Relaxed point defects in Bi2O3 (Pccn)

Each is one defect in a periodic cell, named by the atoms that it adds and removes. Nearby atoms may have rearranged, and its site needn't be the most stable one. Unless it was free, the lattice is the bulk crystal's, which may come from another functional.

One interstitial Fe atom (Bi32FeO48, charge +2, atomic moments summing to 3.9 μB), loosely relaxed in r2SCAN:
81
Lattice="0 0 -11.2038 10.2353 0 -5.6019 0 -12.689 0" pbc="T T T"
O 9.681 -0.76 -15.835
Bi 10.054 -4.779 -15.075
Bi 7.933 -1.677 -15.075
O 7.14 -12.047 -15.006
O 6.74 -9.593 -14.2
O 9.031 -3.2 -13.936
Bi 5.38 -8.344 -13.223
O 9.631 -5.628 -13.097
O 8.293 -0.825 -13.058
Bi 7.605 -11.285 -13.006
O 4.432 -5.635 -12.909
Bi 7.976 -4.645 -12.262
O 5.767 -12.011 -12.192
Bi 2.705 -4.638 -12.177
Bi 4.881 -1.573 -12.159
Bi 10.088 -1.574 -12.234
O 1.875 -7.018 -12.053
O 6.701 -7.028 -12.078
O 6.469 -9.569 -11.408
O 1.214 -9.532 -11.278
Fe 5.121 -6.341 -11.202
O 9.023 -3.152 -11.129
O 3.766 -3.117 -10.998
O 8.366 -5.669 -10.354
O 3.537 -5.659 -10.329
O 9.661 -0.726 -10.262
Bi 0.146 -11.109 -10.174
Bi 5.353 -11.112 -10.247
Bi 7.533 -8.05 -10.23
O 4.466 -0.673 -10.214
Bi 2.264 -8.042 -10.145
O 5.809 -7.048 -9.496
O 7.073 -11.961 -9.385
Bi 10.057 -4.788 -9.446
Bi 7.934 -1.619 -9.443
Bi 2.628 -1.4 -9.401
O 1.94 -11.86 -9.349
O 0.611 -7.054 -9.31
Bi 4.855 -4.338 -9.182
O 6.538 -9.431 -8.572
O 1.206 -9.484 -8.472
O 8.986 -3.181 -8.345
O 3.49 -3.094 -8.207
Bi 5.365 -7.938 -7.452
O 9.622 -5.607 -7.47
O 8.318 -0.715 -7.479
Bi 7.504 -11.118 -7.429
O 4.438 -5.566 -7.439
O 3.093 -0.638 -7.401
Bi 2.302 -11.008 -7.332
Bi 0.183 -7.904 -7.333
Bi 7.899 -4.693 -6.668
O 5.764 -11.972 -6.57
O 0.552 -11.923 -6.572
O 7.047 -6.996 -6.644
Bi 4.816 -1.57 -6.591
Bi 10.056 -1.579 -6.646
O 1.943 -7.09 -6.5
Bi 2.707 -4.791 -6.491
O 6.341 -9.453 -5.774
O 1.245 -9.53 -5.663
O 8.991 -3.156 -5.54
O 3.893 -3.231 -5.428
Bi 7.528 -7.895 -4.711
O 8.295 -5.596 -4.702
Bi 0.179 -11.105 -4.557
Bi 5.417 -11.115 -4.613
O 3.191 -5.69 -4.557
O 4.469 -0.713 -4.633
Bi 2.338 -7.993 -4.534
O 5.799 -7.118 -3.762
Bi 4.873 -4.747 -3.75
Bi 2.731 -1.57 -3.774
O 1.915 -11.971 -3.724
O 0.617 -7.077 -3.732
O 1.25 -9.505 -2.858
O 3.699 -3.254 -2.63
Bi 2.302 -11.068 -1.761
Bi 0.181 -7.898 -1.757
O 3.161 -0.726 -1.818
O 0.573 -11.958 -0.942

One interstitial Fe atom (Bi32FeO48, charge +4, atomic moments summing to 3.8 μB), loosely relaxed in r2SCAN:
81
Lattice="0 0 -11.2038 10.2353 0 -5.6019 0 -12.689 0" pbc="T T T"
O 9.597 -0.676 -15.696
Bi 7.841 -1.653 -15.089
Bi 10.038 -4.839 -14.951
O 6.123 -9.476 -14.149
O 8.929 -3.028 -13.767
Bi 7.674 -10.788 -13.593
Bi 5.156 -7.748 -13.095
O 4.515 -5.541 -13.087
O 9.592 -5.549 -12.978
O 8.149 -0.471 -12.796
Bi 4.841 -1.789 -12.308
O 7.001 -7.263 -12.151
Bi 2.705 -4.798 -12.248
Bi 7.898 -4.627 -12.174
Bi 9.896 -1.561 -12.203
O 2.007 -7.056 -12.137
O 6.207 -11.608 -11.987
O 1.335 -9.439 -11.256
O 8.442 -10.565 -11.186
Fe 7.706 -12.195 -11.101
O 3.757 -3.17 -11.138
O 8.874 -3.096 -10.976
O 3.104 -5.574 -10.257
O 4.395 -0.692 -10.325
O 9.029 -0.502 -10.308
Bi 4.947 -11.258 -10.153
Bi 0.308 -11.009 -10.175
Bi 7.564 -7.716 -10.167
O 8.314 -5.642 -10.214
Bi 2.366 -7.866 -10.112
O 6.717 -12.222 -9.441
O 2.081 -11.87 -9.381
O 5.747 -7.005 -9.393
Bi 4.826 -4.681 -9.423
Bi 2.647 -1.557 -9.443
O 0.6 -7.023 -9.294
Bi 10.151 -4.886 -9.344
Bi 7.796 -1.916 -9.127
O 6.051 -9.681 -8.763
O 1.271 -9.524 -8.441
O 3.718 -3.146 -8.351
O 9.197 -3.193 -8.201
Bi 7.272 -11.024 -7.515
Bi 5.219 -7.882 -7.492
O 4.414 -5.613 -7.477
O 3.075 -0.744 -7.469
O 9.689 -5.653 -7.375
O 8.318 -0.706 -7.411
Bi 2.36 -11.118 -7.305
Bi 0.229 -7.999 -7.305
O 5.567 -11.974 -6.761
Bi 4.83 -1.649 -6.711
O 6.986 -7.057 -6.634
O 1.966 -7.048 -6.556
Bi 7.924 -4.772 -6.593
Bi 2.669 -4.743 -6.635
Bi 10.043 -1.517 -6.489
O 0.695 -12.017 -6.393
O 6.365 -9.565 -5.857
O 1.296 -9.44 -5.662
O 3.791 -3.182 -5.543
O 8.768 -3.046 -5.432
Bi 5.14 -11.15 -4.779
Bi 7.352 -7.935 -4.694
O 4.495 -0.728 -4.746
Bi 2.403 -7.867 -4.569
O 8.297 -5.641 -4.643
O 3.045 -5.525 -4.597
Bi 0.328 -10.947 -4.483
O 6.907 -11.992 -3.965
Bi 4.842 -4.642 -3.927
O 5.634 -7.011 -3.842
Bi 2.743 -1.475 -3.848
O 2.182 -11.904 -3.737
O 0.591 -7.115 -3.741
O 1.485 -9.459 -2.839
O 3.881 -3.075 -2.737
O 3.232 -0.702 -1.858
Bi 2.475 -11.106 -1.745
Bi 0.295 -8.021 -1.718
O 0.692 -11.934 -0.926

One interstitial Fe atom (Bi32FeO48, atomic moments summing to 2.1 μB), loosely relaxed in r2SCAN:
81
Lattice="0 0 -11.2038 10.2353 0 -5.6019 0 -12.689 0" pbc="T T T"
O 8.426 -5.629 -15.814
O 9.727 -0.717 -15.846
Bi 7.982 -1.627 -15.078
O 7.033 -11.969 -14.978
Bi 10.168 -4.712 -15.014
O 6.402 -9.518 -14.12
O 9.073 -3.135 -13.941
O 4.527 -5.694 -13.131
O 8.286 -0.651 -13.134
Bi 7.508 -11.061 -13.041
Bi 5.295 -7.978 -13.04
O 9.862 -5.577 -13.031
Bi 7.777 -5.043 -12.497
Bi 5.016 -1.308 -12.5
O 5.755 -11.847 -12.18
O 7.045 -7.191 -12.178
O 2.026 -7.001 -12.121
Bi 3.006 -4.707 -12.091
Bi 9.794 -1.642 -12.082
O 1.376 -9.516 -11.286
O 6.4 -9.52 -11.262
O 4.565 -3.321 -11.248
Fe 6.398 -3.168 -11.206
O 8.231 -3.024 -11.243
O 8.282 -5.693 -10.415
O 4.513 -0.655 -10.419
Bi 0.246 -11.064 -10.182
Bi 5.318 -11.047 -10.152
Bi 2.447 -7.952 -10.181
Bi 7.48 -7.994 -10.15
O 3.415 -5.61 -10.156
O 9.378 -0.738 -10.15
Bi 9.934 -4.804 -9.455
Bi 2.864 -1.547 -9.457
O 0.715 -7.074 -9.398
O 1.94 -11.995 -9.329
O 7.009 -11.948 -9.28
O 5.786 -7.095 -9.28
Bi 5.144 -4.799 -9.218
Bi 7.649 -1.553 -9.214
O 1.324 -9.534 -8.492
O 6.401 -9.52 -8.459
O 3.946 -3.131 -8.351
O 8.854 -3.221 -8.35
O 9.6 -5.637 -7.504
O 3.202 -0.712 -7.508
Bi 0.24 -7.912 -7.438
Bi 2.285 -11.132 -7.326
Bi 7.437 -11.081 -7.301
Bi 5.36 -7.962 -7.302
O 4.589 -5.624 -7.229
O 8.204 -0.729 -7.223
O 2 -7.138 -6.582
Bi 2.742 -4.816 -6.642
Bi 7.945 -4.712 -6.557
Bi 4.854 -1.635 -6.555
Bi 10.055 -1.53 -6.642
O 0.539 -12.04 -6.513
O 5.67 -11.947 -6.532
O 7.124 -7.09 -6.534
O 1.191 -9.529 -5.684
O 6.4 -9.521 -5.666
O 3.71 -3.171 -5.521
O 9.09 -3.178 -5.518
Bi 0.118 -11.089 -4.576
Bi 5.297 -11.094 -4.568
Bi 2.315 -7.975 -4.584
Bi 7.504 -7.946 -4.571
O 3.073 -5.632 -4.643
O 4.365 -0.718 -4.609
Bi 4.82 -4.724 -3.88
O 1.846 -11.97 -3.79
O 5.764 -7.072 -3.777
Bi 2.626 -1.64 -3.808
O 0.617 -7.049 -3.732
O 1.253 -9.504 -2.888
O 3.73 -3.217 -2.743
Bi 2.323 -11.133 -1.83
O 2.917 -0.79 -1.817
Bi 0.281 -7.91 -1.726
O 0.553 -11.895 -0.982

One interstitial Fe atom (Bi32FeO48, charge +1, atomic moments summing to 3 μB), loosely relaxed in r2SCAN:
81
Lattice="0 0 -11.2038 10.2353 0 -5.6019 0 -12.689 0" pbc="T T T"
O 9.68 -0.745 -15.827
Bi 10.05 -4.77 -15.051
Bi 7.934 -1.663 -15.064
O 7.138 -12.028 -14.99
O 6.703 -9.569 -14.159
O 9.018 -3.19 -13.923
Bi 5.363 -8.286 -13.115
O 9.63 -5.638 -13.087
Bi 7.602 -11.247 -12.997
O 8.292 -0.811 -13.047
O 4.392 -5.631 -12.92
O 5.777 -12.002 -12.182
Bi 7.944 -4.707 -12.222
Bi 2.675 -4.634 -12.184
Bi 4.89 -1.571 -12.178
Bi 10.069 -1.602 -12.23
O 1.857 -7.003 -12.089
O 6.827 -7.038 -12.054
O 6.496 -9.577 -11.378
O 1.254 -9.509 -11.294
Fe 5.131 -6.34 -11.203
O 9.009 -3.171 -11.113
O 3.764 -3.103 -11.029
O 3.434 -5.642 -10.352
O 8.405 -5.677 -10.318
O 9.66 -0.729 -10.262
Bi 0.193 -11.077 -10.177
Bi 5.37 -11.109 -10.228
Bi 2.318 -7.973 -10.184
Bi 7.587 -8.047 -10.223
O 4.483 -0.679 -10.224
O 5.87 -7.049 -9.486
O 7.083 -11.968 -9.363
O 1.969 -11.868 -9.358
Bi 10.082 -4.768 -9.429
Bi 7.937 -1.616 -9.425
Bi 2.659 -1.432 -9.409
O 0.631 -7.043 -9.321
Bi 4.898 -4.393 -9.292
O 6.539 -9.451 -8.552
O 1.243 -9.489 -8.484
O 9.005 -3.173 -8.328
O 3.557 -3.111 -8.248
Bi 5.376 -7.91 -7.476
O 4.476 -5.58 -7.497
O 9.621 -5.614 -7.468
O 8.331 -0.714 -7.463
Bi 7.508 -11.103 -7.406
Bi 0.209 -7.91 -7.357
O 3.123 -0.653 -7.416
Bi 2.327 -11.017 -7.341
Bi 7.902 -4.702 -6.656
O 5.771 -11.965 -6.557
O 0.58 -11.935 -6.579
O 7.042 -6.996 -6.6
Bi 4.846 -1.579 -6.608
Bi 10.066 -1.576 -6.627
O 1.959 -7.088 -6.515
Bi 2.758 -4.78 -6.547
O 1.273 -9.532 -5.671
O 6.364 -9.464 -5.745
O 3.897 -3.217 -5.458
O 8.986 -3.148 -5.531
Bi 7.503 -7.901 -4.656
O 8.3 -5.592 -4.689
Bi 0.194 -11.104 -4.574
Bi 5.414 -11.102 -4.595
O 3.218 -5.685 -4.604
O 4.49 -0.716 -4.646
Bi 2.357 -7.978 -4.548
Bi 2.753 -1.577 -3.797
O 1.93 -11.967 -3.74
O 0.64 -7.066 -3.734
O 5.785 -7.1 -3.707
Bi 4.883 -4.77 -3.728
O 1.256 -9.507 -2.874
O 3.722 -3.229 -2.651
Bi 2.325 -11.064 -1.778
Bi 0.179 -7.911 -1.773
O 3.178 -0.711 -1.84
O 0.603 -11.952 -0.94

One interstitial Fe atom (Bi32FeO48, charge +3, atomic moments summing to 2.9 μB), relaxed in r2SCAN:
81
Lattice="0 0 -11.2038 10.2353 0 -5.6019 0 -12.689 0" pbc="T T T"
O 9.698 -0.762 -15.834
Bi 10.06 -4.785 -15.079
Bi 7.946 -1.679 -15.081
O 7.151 -12.035 -15.029
O 6.736 -9.581 -14.223
O 9.034 -3.204 -13.935
Bi 5.343 -8.362 -13.262
O 9.624 -5.63 -13.104
O 8.304 -0.812 -13.063
Bi 7.617 -11.286 -13.03
O 4.492 -5.652 -12.787
Bi 7.984 -4.61 -12.272
O 5.777 -12.015 -12.202
Bi 2.72 -4.607 -12.17
Bi 10.11 -1.559 -12.245
O 6.599 -6.99 -12.074
Bi 4.903 -1.568 -12.133
O 1.901 -7.019 -12.047
O 6.46 -9.543 -11.439
O 1.219 -9.545 -11.274
Fe 5.129 -6.34 -11.203
O 9.04 -3.136 -11.133
O 3.799 -3.137 -10.966
O 8.359 -5.662 -10.362
Bi 5.358 -11.111 -10.273
O 3.66 -5.69 -10.333
O 9.692 -0.725 -10.262
Bi 0.15 -11.122 -10.161
Bi 7.538 -8.072 -10.236
O 4.483 -0.665 -10.204
Bi 2.277 -8.071 -10.138
O 5.766 -7.028 -9.62
Bi 10.059 -4.795 -9.455
Bi 7.958 -1.622 -9.46
O 7.088 -11.924 -9.398
Bi 2.644 -1.395 -9.375
O 1.956 -11.869 -9.344
O 0.639 -7.05 -9.304
Bi 4.918 -4.318 -9.146
O 6.592 -9.351 -8.592
O 1.229 -9.476 -8.472
O 8.991 -3.174 -8.348
O 3.528 -3.098 -8.182
O 4.445 -5.58 -7.451
O 9.631 -5.6 -7.472
O 8.33 -0.696 -7.489
Bi 7.528 -11.14 -7.441
Bi 5.357 -7.969 -7.419
O 3.108 -0.646 -7.376
Bi 2.315 -11.002 -7.327
Bi 0.204 -7.895 -7.328
O 7.024 -6.973 -6.667
Bi 7.909 -4.674 -6.681
O 5.772 -11.96 -6.582
O 0.563 -11.918 -6.574
Bi 4.848 -1.562 -6.58
Bi 10.07 -1.575 -6.649
O 1.97 -7.087 -6.491
Bi 2.734 -4.806 -6.468
O 6.268 -9.405 -5.791
O 1.268 -9.536 -5.664
O 8.993 -3.144 -5.539
O 3.996 -3.277 -5.411
Bi 7.53 -7.875 -4.734
O 8.295 -5.593 -4.713
Bi 0.19 -11.105 -4.556
Bi 5.412 -11.118 -4.621
O 4.486 -0.719 -4.619
Bi 2.353 -8.007 -4.523
O 3.24 -5.708 -4.536
O 5.818 -7.1 -3.752
Bi 4.905 -4.709 -3.783
Bi 2.73 -1.539 -3.76
O 1.927 -11.984 -3.713
O 0.631 -7.08 -3.734
O 1.269 -9.506 -2.856
O 3.668 -3.329 -2.61
O 3.171 -0.755 -1.803
Bi 2.301 -11.057 -1.743
Bi 0.2 -7.884 -1.75
O 0.567 -11.955 -0.941

One interstitial P atom (Bi32O48P, charge -3), relaxed in r2SCAN:
81
Lattice="0 0 -11.2038 10.2353 0 -5.6019 0 -12.689 0" pbc="T T T"
O 9.633 -0.713 -15.716
Bi 10.075 -4.84 -15.033
O 7.088 -11.978 -14.894
Bi 7.923 -1.64 -14.892
O 6.42 -9.52 -14.031
O 9.087 -3.158 -13.889
O 9.907 -5.642 -13.036
Bi 7.469 -11.109 -12.924
Bi 5.343 -7.954 -12.931
O 4.403 -5.62 -12.923
O 8.402 -0.748 -12.916
Bi 2.5 -4.779 -12.393
O 5.739 -11.982 -12.115
O 7.056 -7.054 -12.106
Bi 8.011 -4.637 -12.082
Bi 4.783 -1.753 -12.081
O 6.391 -9.518 -11.258
O 1.058 -9.434 -11.33
O 3.286 -3.101 -11.154
O 9.477 -3.248 -11.133
O 2.411 -5.565 -10.392
Bi 2.201 -7.867 -10.319
O 8.551 -5.718 -10.26
P 6.379 -3.229 -10.328
O 4.264 -0.652 -10.254
Bi 5.306 -11.113 -10.172
Bi 0.144 -11.041 -10.16
Bi 7.493 -7.946 -10.169
O 1.951 -11.858 -9.488
Bi 4.499 -4.845 -9.477
Bi 8.275 -1.558 -9.49
O 0.389 -7.183 -9.448
Bi 10.217 -4.785 -9.404
Bi 2.593 -1.581 -9.397
O 7.014 -12 -9.337
O 5.803 -7.041 -9.312
O 6.405 -9.523 -8.471
O 1.294 -9.436 -8.537
O 3.602 -3.2 -8.283
O 9.19 -3.177 -8.284
Bi 2.424 -10.983 -7.512
Bi 7.475 -11.131 -7.393
Bi 5.359 -7.92 -7.37
O 9.704 -5.66 -7.4
O 3.126 -0.691 -7.405
Bi 0.24 -7.849 -7.348
O 4.569 -5.596 -7.279
O 8.273 -0.748 -7.323
O 0.659 -11.848 -6.792
Bi 0.055 -1.588 -6.762
Bi 7.933 -4.745 -6.677
Bi 4.886 -1.607 -6.673
O 2.079 -7.134 -6.563
O 5.738 -11.96 -6.546
O 7.108 -7.097 -6.549
Bi 2.807 -4.763 -6.494
Bi 10.014 -1.588 -6.507
O 1.515 -9.604 -5.729
O 6.432 -9.53 -5.642
O 3.965 -3.217 -5.483
O 8.836 -3.12 -5.491
O 0.069 -0.779 -4.756
Bi 0.363 -11.166 -4.708
O 8.247 -5.609 -4.662
O 4.564 -0.738 -4.667
Bi 5.356 -11.127 -4.56
Bi 2.439 -8.002 -4.561
Bi 7.485 -7.908 -4.553
O 3.182 -5.641 -4.502
O 0.625 -7.191 -3.896
O 2.165 -11.878 -3.85
Bi 2.753 -1.534 -3.836
O 5.732 -7.074 -3.7
Bi 4.904 -4.737 -3.681
O 1.288 -9.612 -2.94
O 3.758 -3.186 -2.689
Bi 0.156 -8.068 -1.918
Bi 2.343 -11.21 -1.76
O 2.907 -0.724 -1.843
O 1.932 -7.211 -1.218
O 0.505 -11.909 -0.958

One interstitial P atom (Bi32O48P, charge -1), loosely relaxed in r2SCAN:
81
Lattice="0 0 -11.2038 10.2353 0 -5.6019 0 -12.689 0" pbc="T T T"
Bi 10.005 -10.987 -15.956
O 9.639 -0.696 -15.801
Bi 7.875 -1.565 -14.999
O 6.972 -11.988 -14.913
Bi 10.032 -4.688 -14.885
O 6.326 -9.528 -14.076
O 8.837 -3.143 -13.839
Bi 7.417 -11.069 -12.97
Bi 5.281 -7.932 -12.976
O 4.502 -5.627 -13.049
O 8.294 -0.663 -13.034
O 9.608 -5.479 -12.873
Bi 4.985 -1.65 -12.25
Bi 2.734 -4.813 -12.247
Bi 9.988 -1.548 -12.15
O 5.726 -12.018 -12.132
O 7.014 -7.073 -12.138
Bi 7.816 -4.686 -12.144
O 6.345 -9.56 -11.264
O 3.809 -3.181 -11.178
O 8.848 -3.097 -11.055
O 0.209 -8.897 -11.006
O 2.736 -12.331 -10.664
O 3.184 -5.674 -10.312
Bi 2.04 -7.969 -10.216
Bi 7.428 -7.981 -10.187
O 8.205 -5.568 -10.165
O 9.62 -0.719 -10.17
Bi 5.405 -11.215 -10.125
O 4.896 -1.057 -10.113
P 2.241 -11.082 -9.796
Bi 2.938 -1.725 -9.514
O 7.26 -11.925 -9.364
Bi 4.916 -4.849 -9.432
Bi 9.978 -4.705 -9.415
Bi 7.848 -1.555 -9.35
O 5.712 -7.112 -9.323
O 0.666 -6.812 -9.082
O 6.454 -9.501 -8.466
O 1.352 -9.325 -8.287
O 3.869 -3.271 -8.304
O 8.964 -3.121 -8.233
O 3.213 -0.669 -7.559
O 4.523 -5.669 -7.437
O 9.612 -5.556 -7.426
Bi 7.524 -11.061 -7.347
Bi 5.362 -7.964 -7.327
O 8.215 -0.729 -7.32
Bi 2.383 -10.998 -7.171
Bi 0.239 -7.839 -7.208
Bi 4.922 -1.542 -6.673
O 5.746 -11.914 -6.589
Bi 2.806 -4.769 -6.592
Bi 7.906 -4.696 -6.554
Bi 9.997 -1.572 -6.595
O 0.6 -11.93 -6.457
O 7.091 -7.047 -6.502
O 2.021 -7.042 -6.436
O 6.477 -9.511 -5.66
O 1.203 -9.449 -5.547
O 3.898 -3.145 -5.534
O 8.972 -3.12 -5.458
O 4.482 -0.674 -4.726
Bi 5.312 -11.052 -4.607
O 3.216 -5.573 -4.595
O 8.346 -5.588 -4.596
Bi 0.176 -11.068 -4.474
Bi 2.331 -7.916 -4.45
Bi 7.513 -7.909 -4.529
O 0.569 -6.975 -3.857
Bi 2.824 -1.655 -3.87
Bi 4.967 -4.756 -3.804
O 1.915 -11.998 -3.728
O 5.727 -7.064 -3.732
O 1.29 -9.472 -2.77
O 3.889 -3.179 -2.739
Bi 0.011 -7.904 -1.869
O 3.266 -0.734 -1.928
Bi 2.344 -11.229 -1.765
O 0.376 -11.765 -1.107
O 1.76 -7.041 -1.031

One interstitial P atom (Bi32O48P, charge +1), loosely relaxed in r2SCAN:
81
Lattice="0 0 -11.2038 10.2353 0 -5.6019 0 -12.689 0" pbc="T T T"
O 9.623 -0.702 -16.017
Bi 7.978 -1.755 -15.202
Bi 10.147 -4.807 -15.023
O 6.503 -9.579 -14.039
O 9.049 -3.201 -13.968
Bi 7.969 -11.198 -13.482
O 8.363 -0.737 -13.276
Bi 5.353 -8.028 -12.982
O 4.522 -5.65 -13.017
O 9.718 -5.609 -13.032
Bi 7.939 -4.729 -12.337
O 7.078 -7.132 -12.225
Bi 2.741 -4.865 -12.234
Bi 4.823 -1.731 -12.163
Bi 10.033 -1.539 -12.228
O 1.964 -7.078 -12.14
O 6.515 -11.759 -11.941
O 1.439 -9.557 -11.316
O 8.844 -3.105 -11.175
O 3.668 -3.143 -11.085
O 6.134 -9.521 -10.869
P 7.043 -10.82 -10.758
Bi 0.258 -11.093 -10.334
O 3.198 -5.648 -10.269
O 8.306 -5.58 -10.325
O 9.508 -0.725 -10.272
Bi 2.411 -7.957 -10.159
Bi 7.647 -7.794 -10.203
O 4.275 -0.744 -10.121
Bi 4.052 -11.249 -9.98
O 6.519 -11.614 -9.466
Bi 7.849 -1.747 -9.488
O 1.88 -12.041 -9.354
O 0.649 -7.113 -9.373
Bi 4.914 -4.784 -9.394
Bi 10.042 -4.803 -9.422
O 5.907 -6.939 -9.342
Bi 2.585 -1.777 -9.331
O 1.325 -9.559 -8.499
O 8.897 -3.228 -8.379
O 7.167 -9.058 -8.253
O 3.782 -3.235 -8.281
O 8.243 -0.741 -7.569
Bi 5.478 -7.946 -7.459
O 4.469 -5.69 -7.479
O 9.565 -5.663 -7.48
Bi 0.238 -8.001 -7.385
O 2.972 -0.843 -7.366
Bi 2.298 -11.13 -7.275
Bi 7.364 -11.027 -7.341
Bi 10.032 -1.547 -6.778
Bi 4.835 -1.578 -6.672
O 0.371 -11.926 -6.589
O 5.528 -11.849 -6.645
Bi 2.784 -4.779 -6.561
Bi 7.897 -4.747 -6.562
O 1.951 -7.093 -6.538
O 6.913 -6.904 -6.338
O 6.513 -9.598 -5.671
O 1.182 -9.512 -5.678
O 9.122 -3.185 -5.578
O 3.938 -3.212 -5.491
O 4.514 -0.7 -4.697
Bi 5.279 -11.109 -4.613
Bi 2.303 -7.982 -4.562
O 3.158 -5.606 -4.563
O 8.361 -5.593 -4.596
Bi 0.153 -11.125 -4.528
Bi 7.469 -7.944 -4.523
O 7.036 -12.084 -3.971
O 1.985 -12.031 -3.863
Bi 4.947 -4.798 -3.791
Bi 2.826 -1.579 -3.819
O 0.568 -7.064 -3.738
O 5.687 -7.148 -3.727
O 1.276 -9.48 -2.905
O 4.042 -3.086 -2.652
Bi 2.498 -11.065 -1.881
O 3.289 -0.648 -1.882
Bi 0.216 -7.979 -1.751
O 0.758 -11.967 -1.039

One interstitial P atom (Bi32O48P, charge +3), loosely relaxed in r2SCAN:
81
Lattice="0 0 -11.2038 10.2353 0 -5.6019 0 -12.689 0" pbc="T T T"
O 9.565 -0.665 -15.908
Bi 10.132 -4.813 -15.063
Bi 7.922 -1.691 -15.087
O 6.339 -9.487 -13.955
O 9.063 -3.168 -13.959
Bi 7.43 -11.194 -13.074
O 4.499 -5.598 -13.053
O 9.737 -5.581 -13.055
O 8.263 -0.734 -13.121
Bi 5.292 -7.809 -12.943
O 5.537 -11.975 -12.453
Bi 8.017 -4.568 -12.376
Bi 4.783 -1.821 -12.407
Bi 10.06 -1.481 -12.281
O 2 -7.109 -12.237
O 7.122 -7.043 -12.204
Bi 2.703 -4.838 -12.232
O 1.278 -9.499 -11.334
O 3.792 -3.24 -11.117
O 9.003 -3.081 -11.149
O 6.565 -9.728 -10.735
Bi 4.694 -11.444 -10.58
Bi 7.822 -7.538 -10.277
O 3.21 -5.677 -10.274
O 8.328 -5.444 -10.299
O 4.455 -0.848 -10.349
O 9.575 -0.618 -10.331
Bi 2.419 -7.976 -10.238
Bi 0.331 -11.076 -10.147
P 7.406 -10.541 -9.666
O 6.586 -11.911 -9.59
O 2.145 -11.956 -9.473
Bi 4.922 -4.717 -9.505
Bi 7.922 -1.623 -9.494
O 0.702 -7.081 -9.391
Bi 10.099 -4.678 -9.392
Bi 2.733 -1.69 -9.387
O 6.006 -7.047 -9.341
O 1.442 -9.514 -8.552
O 7.063 -9.81 -8.27
O 3.89 -3.215 -8.334
O 8.984 -3.098 -8.349
Bi 5.368 -7.795 -7.456
O 4.551 -5.691 -7.5
O 9.624 -5.594 -7.478
O 3.194 -0.773 -7.458
O 8.247 -0.597 -7.532
Bi 2.457 -11.097 -7.406
Bi 0.347 -7.982 -7.418
O 0.635 -11.902 -6.727
Bi 2.781 -4.798 -6.662
Bi 10.001 -1.515 -6.678
Bi 7.568 -11.201 -6.571
O 2.072 -7.077 -6.601
Bi 7.907 -4.748 -6.571
Bi 4.914 -1.623 -6.569
O 5.638 -11.978 -6.411
O 7.018 -7.049 -6.445
O 1.434 -9.496 -5.779
O 6.284 -9.554 -5.576
O 3.835 -3.212 -5.523
O 8.967 -3.121 -5.538
Bi 0.29 -11.045 -4.67
O 3.152 -5.614 -4.661
Bi 2.382 -7.902 -4.579
O 8.349 -5.624 -4.628
O 4.475 -0.775 -4.569
Bi 7.387 -7.984 -4.488
Bi 5.126 -11.147 -4.434
O 7.039 -11.899 -3.881
Bi 4.869 -4.71 -3.854
O 2.049 -11.978 -3.808
O 0.569 -7.07 -3.827
Bi 2.659 -1.57 -3.846
O 5.659 -7.062 -3.713
O 1.276 -9.515 -2.941
O 3.729 -3.208 -2.731
Bi 2.295 -11.086 -1.831
Bi 0.222 -7.954 -1.809
O 3.035 -0.83 -1.817
O 0.549 -11.907 -0.987

One interstitial P atom (Bi32O48P, charge +5), loosely relaxed in r2SCAN:
81
Lattice="0 0 -11.2038 10.2353 0 -5.6019 0 -12.689 0" pbc="T T T"
Bi 9.985 -11.083 -16.326
O 9.67 -0.604 -16.173
Bi 10.105 -4.664 -15.156
Bi 8.072 -1.505 -15.042
O 7.329 -11.9 -14.878
O 9.707 -10.178 -13.987
O 6.621 -9.486 -13.986
O 9.362 -2.977 -14.007
O 9.741 -5.578 -13.122
O 8.444 -0.695 -13.043
Bi 5.436 -7.952 -12.917
O 4.664 -5.564 -12.912
Bi 7.594 -11.116 -12.779
O 5.635 -11.893 -12.173
O 1.989 -7.144 -12.197
Bi 7.919 -4.863 -12.24
Bi 2.848 -4.737 -12.197
Bi 10.059 -1.719 -12.19
Bi 4.843 -1.462 -12.151
O 7.192 -7.087 -12.127
O 1.462 -9.808 -11.359
O 6.361 -9.435 -11.232
O 8.914 -3.166 -11.155
O 3.664 -3.064 -11.015
Bi 2.467 -7.973 -10.287
O 8.351 -5.64 -10.291
Bi 5.216 -11.022 -10.201
O 3.22 -5.689 -10.239
O 4.351 -0.614 -10.185
Bi 7.472 -7.958 -10.091
O 9.572 -0.737 -10.112
Bi 10.15 -11.367 -9.587
Bi 7.698 -1.57 -9.476
O 6.961 -11.939 -9.398
O 0.705 -7.255 -9.379
Bi 4.958 -4.817 -9.389
Bi 9.993 -4.656 -9.412
Bi 2.756 -1.704 -9.403
O 5.761 -7.017 -9.27
O 1.245 -11.704 -9.172
O 6.318 -9.484 -8.446
O 8.749 -3.194 -8.356
O 3.903 -3.096 -8.234
P 0.848 -10.775 -8
O 1.848 -9.63 -7.782
O 9.599 -5.623 -7.468
O 8.068 -0.811 -7.478
Bi 7.286 -11.102 -7.377
Bi 0.239 -7.682 -7.366
O 4.573 -5.553 -7.387
Bi 5.367 -7.9 -7.28
O 3.142 -0.723 -7.297
Bi 9.889 -1.723 -6.889
O 0.773 -11.613 -6.675
Bi 7.841 -4.792 -6.603
Bi 2.872 -4.649 -6.556
Bi 4.963 -1.649 -6.585
O 7.167 -7.062 -6.521
O 2.036 -6.991 -6.453
O 5.572 -11.88 -6.44
Bi 3.045 -11.68 -6.037
O 6.559 -9.479 -5.593
O 9.057 -3.2 -5.553
O 3.988 -3.181 -5.389
O 4.168 -0.58 -4.78
O 8.276 -5.514 -4.562
Bi 7.609 -7.831 -4.515
Bi 2.603 -7.603 -4.499
O 3.293 -5.548 -4.516
Bi 5.628 -10.858 -4.281
O 1.912 -12.017 -4.115
O 5.784 -7.076 -3.723
O 0.777 -6.898 -3.75
Bi 5.099 -4.739 -3.683
Bi 2.734 -1.77 -3.714
O 1.329 -9.47 -3.152
O 3.978 -3.144 -2.618
Bi 2.384 -10.966 -1.92
Bi 0.236 -7.861 -1.921
O 3.093 -0.676 -1.864
O 0.377 -11.795 -1.803
